Relaxed crystal structures

BaNd2CoS5 (I4/mcm), relaxed in r2SCAN:
{"group": "I4/mcm", "cell": {"a": 7.87, "c": 13.563}, "sites": [["Ba", "4a", 0, 0, 0.25], ["Nd", "8h", 0.163, 0.663, 0], ["Co", "4b", 0, 0.5, 0.25], ["S", "4c", 0, 0, 0], ["S", "16l", 0.1465, 0.6465, 0.3647]]}

NdSF (P4/nmm), relaxed in r2SCAN:
{"group": "P4/nmm", "origin": 2, "cell": {"a": 3.946, "c": 6.936}, "sites": [["Nd", "2c", 0.25, 0.25, 0.2281], ["S", "2c", 0.25, 0.25, 0.6487], ["F", "2a", 0.75, 0.25, 0]]}

NdOS (Cmce), relaxed in r2SCAN:
{"group": "Cmce", "cell": {"a": 12.96, "b": 5.862, "c": 5.854}, "sites": [["Nd", "8d", 0.3381, 0, 0], ["O", "8e", 0.25, 0.2559, 0.25], ["S", "8f", 0, 0.1264, 0.1269]]}

NdTa3S6 (P6322), relaxed in r2SCAN:
{"group": "P6_322", "cell": {"a": 5.79, "c": 14.36}, "sites": [["Nd", "2c", "1/3", "2/3", 0.25], ["Ta", "2a", 0, 0, 0], ["Ta", "4f", "1/3", "2/3", 1.0008], ["S", "12i", 0.3335, 0.0055, 0.1091]]}

SrNd4S5F4 (P4/nmm), relaxed in r2SCAN:
{"group": "P4/nmm", "origin": 2, "cell": {"a": 4.004, "c": 33.744}, "sites": [["Nd", "2c", 0.25, 0.25, 0.9449], ["Nd", "2c", 0.25, 0.25, 0.1476], ["Nd", "2c", 0.25, 0.25, 0.7422], ["Nd", "2c", 0.25, 0.25, 0.3506], ["Sr", "2c", 0.25, 0.25, 0.543], ["S", "2c", 0.25, 0.25, 0.0306], ["S", "2c", 0.25, 0.25, 0.8279], ["S", "2c", 0.25, 0.25, 0.2332], ["S", "2c", 0.25, 0.25, 0.6276], ["S", "2c", 0.25, 0.25, 0.45], ["F", "4f", 0.75, 0.25, 0.1013], ["F", "4f", 0.75, 0.25, 0.3038]]}

CaNd4S5F4 (P4/nmm), relaxed in r2SCAN:
{"group": "P4/nmm", "origin": 2, "cell": {"a": 3.956, "c": 33.562}, "sites": [["Nd", "2c", 0.25, 0.25, 0.9439], ["Nd", "2c", 0.25, 0.25, 0.1501], ["Nd", "2c", 0.25, 0.25, 0.7377], ["Nd", "2c", 0.25, 0.25, 0.3567], ["Ca", "2c", 0.25, 0.25, 0.5399], ["S", "2c", 0.25, 0.25, 0.0307], ["S", "2c", 0.25, 0.25, 0.8245], ["S", "2c", 0.25, 0.25, 0.237], ["S", "2c", 0.25, 0.25, 0.6207], ["S", "2c", 0.25, 0.25, 0.4543], ["F", "4f", 0.75, 0.25, 0.1031], ["F", "4f", 0.75, 0.25, 0.3092]]}

CaNd8S9F8 (I4/mmm), relaxed in r2SCAN:
{"group": "I4/mmm", "cell": {"a": 3.945, "c": 61.932}, "sites": [["Ca", "2a", 0, 0, 0], ["Nd", "4e", 0, 0, 0.4439], ["Nd", "4e", 0, 0, 0.1074], ["Nd", "4e", 0, 0, 0.3316], ["Nd", "4e", 0, 0, 0.2195], ["S", "2b", 0, 0, 0.5], ["S", "4e", 0, 0, 0.0439], ["S", "4e", 0, 0, 0.3787], ["S", "4e", 0, 0, 0.1546], ["S", "4e", 0, 0, 0.2667], ["F", "8g", 0, 0.5, 0.082], ["F", "8g", 0, 0.5, 0.194]]}

NdBiOS2 (P4/nmm), relaxed in r2SCAN:
{"group": "P4/nmm", "origin": 2, "cell": {"a": 3.999, "c": 14.111}, "sites": [["Nd", "2c", 0.25, 0.25, 0.0859], ["Bi", "2c", 0.25, 0.25, 0.6339], ["S", "2c", 0.25, 0.25, 0.3905], ["S", "2c", 0.25, 0.25, 0.8111], ["O", "2a", 0.75, 0.25, 0]]}

CaNd8S9F8 (P4/nmm), relaxed in r2SCAN:
{"group": "P4/nmm", "origin": 2, "cell": {"a": 3.951, "c": 61.298}, "sites": [["Nd", "2c", 0.25, 0.25, 0.9693], ["Nd", "2c", 0.25, 0.25, 0.0823], ["Nd", "2c", 0.25, 0.25, 0.8563], ["Nd", "2c", 0.25, 0.25, 0.1953], ["Nd", "2c", 0.25, 0.25, 0.7433], ["Nd", "2c", 0.25, 0.25, 0.3083], ["Nd", "2c", 0.25, 0.25, 0.6303], ["Nd", "2c", 0.25, 0.25, 0.4215], ["Ca", "2c", 0.25, 0.25, 0.5218], ["S", "2c", 0.25, 0.25, 0.0168], ["S", "2c", 0.25, 0.25, 0.9038], ["S", "2c", 0.25, 0.25, 0.1298], ["S", "2c", 0.25, 0.25, 0.7908], ["S", "2c", 0.25, 0.25, 0.2428], ["S", "2c", 0.25, 0.25, 0.6778], ["S", "2c", 0.25, 0.25, 0.3558], ["S", "2c", 0.25, 0.25, 0.5661], ["S", "2c", 0.25, 0.25, 0.475], ["F", "4f", 0.75, 0.25, 0.0565], ["F", "4f", 0.75, 0.25, 0.1695], ["F", "4f", 0.75, 0.25, 0.2825], ["F", "4f", 0.75, 0.25, 0.3955]]}

CaNd8S9F8 (I4mm), relaxed in r2SCAN:
{"group": "I4mm", "cell": {"a": 3.944, "c": 62.765}, "sites": [["Ca", "2a", 0, 0, 0.5588], ["Nd", "2a", 0, 0, -0.0027], ["Nd", "2a", 0, 0, 0.1046], ["Nd", "2a", 0, 0, 0.6648], ["Nd", "2a", 0, 0, 0.2153], ["Nd", "2a", 0, 0, 0.4365], ["Nd", "2a", 0, 0, 0.886], ["Nd", "2a", 0, 0, 0.3259], ["Nd", "2a", 0, 0, 0.7754], ["S", "2a", 0, 0, 0.4875], ["S", "2a", 0, 0, 0.0391], ["S", "2a", 0, 0, 0.6189], ["S", "2a", 0, 0, 0.1518], ["S", "2a", 0, 0, 0.7295], ["S", "2a", 0, 0, 0.9502], ["S", "2a", 0, 0, 0.373], ["S", "2a", 0, 0, 0.8401], ["S", "2a", 0, 0, 0.2624], ["F", "4b", 0, 0.5, 0.0802], ["F", "4b", 0, 0.5, 0.1908], ["F", "4b", 0, 0.5, 0.9119], ["F", "4b", 0, 0.5, 0.8013]]}

CaNd8S9F8 (Amm2), relaxed in r2SCAN:
{"group": "Amm2", "cell": {"a": 3.919, "b": 3.939, "c": 63.313}, "sites": [["Ca", "2a", 0, 0, 0.9631], ["Nd", "2b", 0.5, 0, 0.5166], ["Nd", "2a", 0, 0, 0.0671], ["Nd", "2b", 0.5, 0, 0.6269], ["Nd", "2a", 0, 0, 0.1771], ["Nd", "2b", 0.5, 0, 0.737], ["Nd", "2a", 0, 0, 0.2872], ["Nd", "2b", 0.5, 0, 0.8471], ["Nd", "2a", 0, 0, 0.3971], ["S", "2b", 0.5, 0, 0.4671], ["S", "2a", 0, 0, 0.0055], ["S", "2b", 0.5, 0, 0.5814], ["S", "2a", 0, 0, 0.114], ["S", "2b", 0.5, 0, 0.6914], ["S", "2a", 0, 0, 0.2241], ["S", "2b", 0.5, 0, 0.8015], ["S", "2a", 0, 0, 0.3341], ["S", "2b", 0.5, 0, 0.913], ["F", "2b", 0.5, 0, 0.0428], ["F", "2a", 0, 0, 0.5427], ["F", "2b", 0.5, 0, 0.1528], ["F", "2a", 0, 0, 0.6528], ["F", "2b", 0.5, 0, 0.2629], ["F", "2a", 0, 0, 0.7628], ["F", "2b", 0.5, 0, 0.3728], ["F", "2a", 0, 0, 0.8729]]}

Nd8CdS9F8 (I4/mmm), relaxed in r2SCAN:
{"group": "I4/mmm", "cell": {"a": 3.941, "c": 61.28}, "sites": [["Cd", "2a", 0, 0, 0], ["Nd", "4e", 0, 0, 0.4462], ["Nd", "4e", 0, 0, 0.1058], ["Nd", "4e", 0, 0, 0.3325], ["Nd", "4e", 0, 0, 0.2192], ["S", "2b", 0, 0, 0.5], ["S", "4e", 0, 0, 0.0417], ["S", "4e", 0, 0, 0.3802], ["S", "4e", 0, 0, 0.1535], ["S", "4e", 0, 0, 0.2668], ["F", "8g", 0, 0.5, 0.08], ["F", "8g", 0, 0.5, 0.1933]]}

Nd8HgS9F8 (I4/mmm), relaxed in r2SCAN:
{"group": "I4/mmm", "cell": {"a": 3.942, "c": 61.484}, "sites": [["Hg", "2a", 0, 0, 0], ["Nd", "4e", 0, 0, 0.4454], ["Nd", "4e", 0, 0, 0.1064], ["Nd", "4e", 0, 0, 0.3322], ["Nd", "4e", 0, 0, 0.2193], ["S", "2b", 0, 0, 0.5], ["S", "4e", 0, 0, 0.0423], ["S", "4e", 0, 0, 0.3798], ["S", "4e", 0, 0, 0.1538], ["S", "4e", 0, 0, 0.2668], ["F", "8g", 0, 0.5, 0.0806], ["F", "8g", 0, 0.5, 0.1935]]}

Nd4CdS5F4 (P4/nmm), relaxed in PBEsol:
{"group": "P4/nmm", "origin": 2, "cell": {"a": 3.891, "c": 33.029}, "sites": [["Nd", "2c", 0.25, 0.25, 0.9432], ["Nd", "2c", 0.25, 0.25, 0.1523], ["Nd", "2c", 0.25, 0.25, 0.7341], ["Nd", "2c", 0.25, 0.25, 0.3618], ["Cd", "2c", 0.25, 0.25, 0.5359], ["S", "2c", 0.25, 0.25, 0.0305], ["S", "2c", 0.25, 0.25, 0.8214], ["S", "2c", 0.25, 0.25, 0.2397], ["S", "2c", 0.25, 0.25, 0.6141], ["S", "2c", 0.25, 0.25, 0.4567], ["F", "4f", 0.75, 0.25, 0.1046], ["F", "4f", 0.75, 0.25, 0.3137]]}

Nd4CdS5F4 (P4/nmm), relaxed in r2SCANh:
{"group": "P4/nmm", "origin": 2, "cell": {"a": 3.934, "c": 33.172}, "sites": [["Nd", "2c", 0.25, 0.25, 0.0569], ["Nd", "2c", 0.25, 0.25, 0.266], ["Nd", "2c", 0.25, 0.25, 0.6383], ["Nd", "2c", 0.25, 0.25, 0.8478], ["Cd", "2c", 0.25, 0.25, 0.4639], ["S", "2c", 0.25, 0.25, 0.178], ["S", "2c", 0.25, 0.25, 0.3855], ["S", "2c", 0.25, 0.25, 0.543], ["S", "2c", 0.25, 0.25, 0.7598], ["S", "2c", 0.25, 0.25, 0.9689], ["F", "4f", 0.75, 0.25, 0.1046], ["F", "4f", 0.75, 0.25, 0.3136]]}

Nd4CdS5F4 (P4/nmm), relaxed in r2SCAN:
{"group": "P4/nmm", "origin": 2, "cell": {"a": 3.937, "c": 33.257}, "sites": [["Nd", "2c", 0.25, 0.25, 0.0568], ["Nd", "2c", 0.25, 0.25, 0.2659], ["Nd", "2c", 0.25, 0.25, 0.6385], ["Nd", "2c", 0.25, 0.25, 0.8478], ["Cd", "2c", 0.25, 0.25, 0.4638], ["S", "2c", 0.25, 0.25, 0.178], ["S", "2c", 0.25, 0.25, 0.3853], ["S", "2c", 0.25, 0.25, 0.543], ["S", "2c", 0.25, 0.25, 0.76], ["S", "2c", 0.25, 0.25, 0.969], ["F", "4f", 0.75, 0.25, 0.1045], ["F", "4f", 0.75, 0.25, 0.3135]]}

Nd4CdS5F4 (P4/nmm), relaxed in r2SCAN:
{"group": "P4/nmm", "origin": 2, "cell": {"a": 3.936, "c": 66.47}, "sites": [["Nd", "2c", 0.25, 0.25, 0.9716], ["Nd", "2c", 0.25, 0.25, 0.0762], ["Nd", "2c", 0.25, 0.25, 0.8669], ["Nd", "2c", 0.25, 0.25, 0.1808], ["Nd", "2c", 0.25, 0.25, 0.7623], ["Nd", "2c", 0.25, 0.25, 0.2854], ["Nd", "2c", 0.25, 0.25, 0.6577], ["Nd", "2c", 0.25, 0.25, 0.3902], ["Cd", "2c", 0.25, 0.25, 0.559], ["Cd", "2c", 0.25, 0.25, 0.479], ["S", "2c", 0.25, 0.25, 0.0155], ["S", "2c", 0.25, 0.25, 0.9109], ["S", "2c", 0.25, 0.25, 0.1201], ["S", "2c", 0.25, 0.25, 0.8063], ["S", "2c", 0.25, 0.25, 0.2247], ["S", "2c", 0.25, 0.25, 0.7017], ["S", "2c", 0.25, 0.25, 0.3293], ["S", "2c", 0.25, 0.25, 0.5981], ["S", "2c", 0.25, 0.25, 0.4384], ["S", "2c", 0.25, 0.25, 0.5197], ["F", "4f", 0.75, 0.25, 0.0523], ["F", "4f", 0.75, 0.25, 0.1569], ["F", "4f", 0.75, 0.25, 0.2615], ["F", "4f", 0.75, 0.25, 0.3661]]}

Nd4CdS5F4 (P4/nmm), relaxed in r2SCAN:
{"group": "P4/nmm", "origin": 2, "cell": {"a": 3.985, "c": 33.243}, "sites": [["Nd", "2c", 0.25, 0.25, 0.9438], ["Nd", "2c", 0.25, 0.25, 0.1505], ["Nd", "2c", 0.25, 0.25, 0.7372], ["Nd", "2c", 0.25, 0.25, 0.3568], ["Cd", "2b", 0.75, 0.25, 0.5], ["S", "2c", 0.25, 0.25, 0.031], ["S", "2c", 0.25, 0.25, 0.8244], ["S", "2c", 0.25, 0.25, 0.2377], ["S", "2c", 0.25, 0.25, 0.6161], ["S", "2c", 0.25, 0.25, 0.4522], ["F", "4f", 0.75, 0.25, 0.1033], ["F", "4f", 0.75, 0.25, 0.3098]]}
